Relaxed structures from a DFT study of CH3CHCHN(CH3)CH3 adsorbed on Ni/Si-terminated NiSi(111)

They can include metastable forms and reference structures, such as a clean host or a free molecule. Learned potentials proposed many of the starting structures, and made any amorphous part.

A slab (C5H11NNi42Si48), relaxed in rev-vdW-DF2 with the first 51 atoms held:
107
Lattice="12.2077 0 0 -3.6401 9.4845 0 0 0 25" pbc="T T F"
Si 10.925 0.632 6
Si 5.643 3.794 6
Si 0.36 6.955 6
Ni 10.224 2.833 6.214
Ni 4.942 5.995 6.214
Ni -0.341 9.156 6.214
Si 5.426 0.475 6.349
Si 0.144 3.637 6.349
Si 7.069 6.798 6.349
Si 1.746 1.488 6.425
Si 8.671 4.65 6.425
Si 3.389 7.811 6.425
Ni 3.874 2.291 6.56
Ni -1.409 5.453 6.56
Ni 5.516 8.614 6.56
Si 8.455 1.331 6.774
Si 3.172 4.492 6.774
Si -2.11 7.654 6.774
Ni 6.365 2.25 7.511
Ni 1.083 5.412 7.511
Ni 8.008 8.573 7.511
Ni -0.119 1.743 7.78
Ni 6.806 4.905 7.78
Ni 1.523 8.066 7.78
Si 9.998 2.662 8.517
Si 4.716 5.824 8.517
Si -0.567 8.985 8.517
Ni 2.372 1.702 8.731
Ni 9.297 4.863 8.731
Ni 4.015 8.025 8.731
Si 6.102 0.357 8.942
Si 4.499 2.505 8.866
Si 0.82 3.518 8.942
Si -0.783 5.667 8.866
Si 7.745 6.68 8.942
Si 6.142 8.828 8.866
Ni 8.229 1.16 9.077
Ni 2.947 4.321 9.077
Ni -2.336 7.483 9.077
Si 0.603 0.2 9.291
Si 7.528 3.361 9.291
Si 2.246 6.522 9.291
Ni 10.721 1.119 10.028
Ni 5.438 4.28 10.028
Ni 0.156 7.441 10.028
Ni 4.236 0.612 10.296
Ni -1.046 3.773 10.296
Ni 5.879 6.934 10.296
Si 2.147 1.531 11.033
Si 9.072 4.692 11.033
Si 3.789 7.854 11.033
Ni 6.721 0.582 11.249
Ni 1.45 3.71 11.213
Ni 8.369 6.888 11.204
Si 8.866 1.345 11.419
Si 3.582 4.521 11.408
Si -1.715 7.665 11.412
Si 5.171 2.388 11.474
Si -0.107 5.526 11.466
Si 6.839 8.687 11.519
Ni 0.403 0.021 11.583
Ni 7.303 3.175 11.595
Ni 2.035 6.332 11.578
Si 1.363 8.551 11.725
Si -0.347 2.228 11.781
Si 6.621 5.399 11.789
Ni 9.748 3.145 12.554
Ni 4.51 6.311 12.554
Ni -0.86 9.415 12.636
Ni 3.267 2.612 12.838
Ni -1.985 5.773 12.848
Ni 4.957 8.94 12.868
Si 1.226 3.43 13.573
Si 8.228 6.653 13.587
Si 6.545 0.262 13.655
Ni 5.698 2.49 13.729
Ni 0.473 5.662 13.686
Ni 7.47 8.912 13.755
Ni 1.194 8.141 13.872
Si 9.475 1.251 14.045
Ni -0.581 1.959 13.975
Si 7.84 3.211 13.961
Si 4.243 4.4 13.98
Ni 6.44 5.039 13.977
Si 2.598 6.326 13.955
Si 1.024 0.4 14.108
Si -1 7.445 14.062
Si 4.136 0.895 14.172
Si 5.906 7.269 14.239
Si -1.119 4.14 14.267
C 1.968 0.031 15.85
H 2.125 2.608 15.916
C -1.496 7.991 15.869
N 3.275 0.821 15.982
H 8.569 7.634 16.158
H 9.593 6.207 16.443
H -0.594 7.704 16.436
C 2.937 2.175 16.511
H 3.822 2.822 16.452
H 1.046 8.784 16.526
C -2.671 7.3 16.562
H 1.337 0.359 16.698
C 4.262 0.225 16.937
H 5.078 0.949 17.064
H 2.612 2.073 17.558
H -2.665 7.527 17.643
H 3.774 0.035 17.905

A slab (C5H11NNi42Si48), relaxed in rev-vdW-DF2 with the first 51 atoms held:
107
Lattice="12.2077 0 0 -3.6401 9.4845 0 0 0 25" pbc="T T F"
Si 10.925 0.632 6
Si 5.643 3.794 6
Si 0.36 6.955 6
Ni 10.224 2.833 6.214
Ni 4.942 5.995 6.214
Ni -0.341 9.156 6.214
Si 5.426 0.475 6.349
Si 0.144 3.637 6.349
Si 7.069 6.798 6.349
Si 1.746 1.488 6.425
Si 8.671 4.65 6.425
Si 3.389 7.811 6.425
Ni 3.874 2.291 6.56
Ni -1.409 5.453 6.56
Ni 5.516 8.614 6.56
Si 8.455 1.331 6.774
Si 3.172 4.492 6.774
Si -2.11 7.654 6.774
Ni 6.365 2.25 7.511
Ni 1.083 5.412 7.511
Ni 8.008 8.573 7.511
Ni -0.119 1.743 7.78
Ni 6.806 4.905 7.78
Ni 1.523 8.066 7.78
Si 9.998 2.662 8.517
Si 4.716 5.824 8.517
Si -0.567 8.985 8.517
Ni 2.372 1.702 8.731
Ni 9.297 4.863 8.731
Ni 4.015 8.025 8.731
Si 6.102 0.357 8.942
Si 4.499 2.505 8.866
Si 0.82 3.518 8.942
Si -0.783 5.667 8.866
Si 7.745 6.68 8.942
Si 6.142 8.828 8.866
Ni 8.229 1.16 9.077
Ni 2.947 4.321 9.077
Ni -2.336 7.483 9.077
Si 0.603 0.2 9.291
Si 7.528 3.361 9.291
Si 2.246 6.522 9.291
Ni 10.721 1.119 10.028
Ni 5.438 4.28 10.028
Ni 0.156 7.441 10.028
Ni 4.236 0.612 10.296
Ni -1.046 3.773 10.296
Ni 5.879 6.934 10.296
Si 2.147 1.531 11.033
Si 9.072 4.692 11.033
Si 3.789 7.854 11.033
Ni 6.73 0.546 11.217
Ni 1.446 3.726 11.207
Ni 8.366 6.905 11.247
Si 8.861 1.354 11.412
Si 3.572 4.504 11.422
Si -1.698 7.668 11.417
Si 5.175 2.364 11.469
Si -0.085 5.525 11.515
Si 6.81 8.709 11.476
Ni 0.376 0.009 11.591
Ni 7.317 3.169 11.581
Ni 2.049 6.341 11.587
Si 6.652 5.388 11.723
Si -0.304 2.235 11.789
Si 1.29 8.552 11.782
Ni 9.794 3.143 12.552
Ni 4.437 6.263 12.618
Ni -0.823 9.471 12.553
Ni 3.299 2.621 12.851
Ni -1.968 5.778 12.862
Ni 4.901 8.923 12.851
Si 6.5 0.271 13.578
Si 1.282 3.455 13.588
Ni 5.759 2.501 13.695
Ni 0.551 5.754 13.742
Si 8.195 6.579 13.652
Ni 7.339 8.805 13.728
Ni 6.495 4.972 13.873
Si 0.908 0.054 13.955
Si 9.519 1.228 13.982
Ni -0.499 1.874 13.977
Si 7.888 3.155 13.954
Si -1.101 7.57 14.049
Ni 1.035 8.303 13.979
Si 4.32 4.301 14.053
Si 2.691 6.823 14.064
Si -1.014 4.117 14.234
Si 5.792 7.198 14.172
Si 4.148 0.994 14.267
H 2.478 4.663 15.646
C 3.563 4.855 15.755
C 3.581 6.386 15.815
H 3.899 8.962 15.929
N 4.928 7.099 15.968
H 6.204 5.469 16.468
C 4.663 8.457 16.531
H 5.591 9.044 16.512
H 2.961 6.746 16.657
H 3.532 3.007 16.872
C 5.884 6.425 16.898
H 5.088 3.826 17.004
C 4.004 3.998 16.953
H 6.765 7.074 17.006
H 4.305 8.346 17.566
H 3.673 4.446 17.906
H 5.406 6.273 17.877
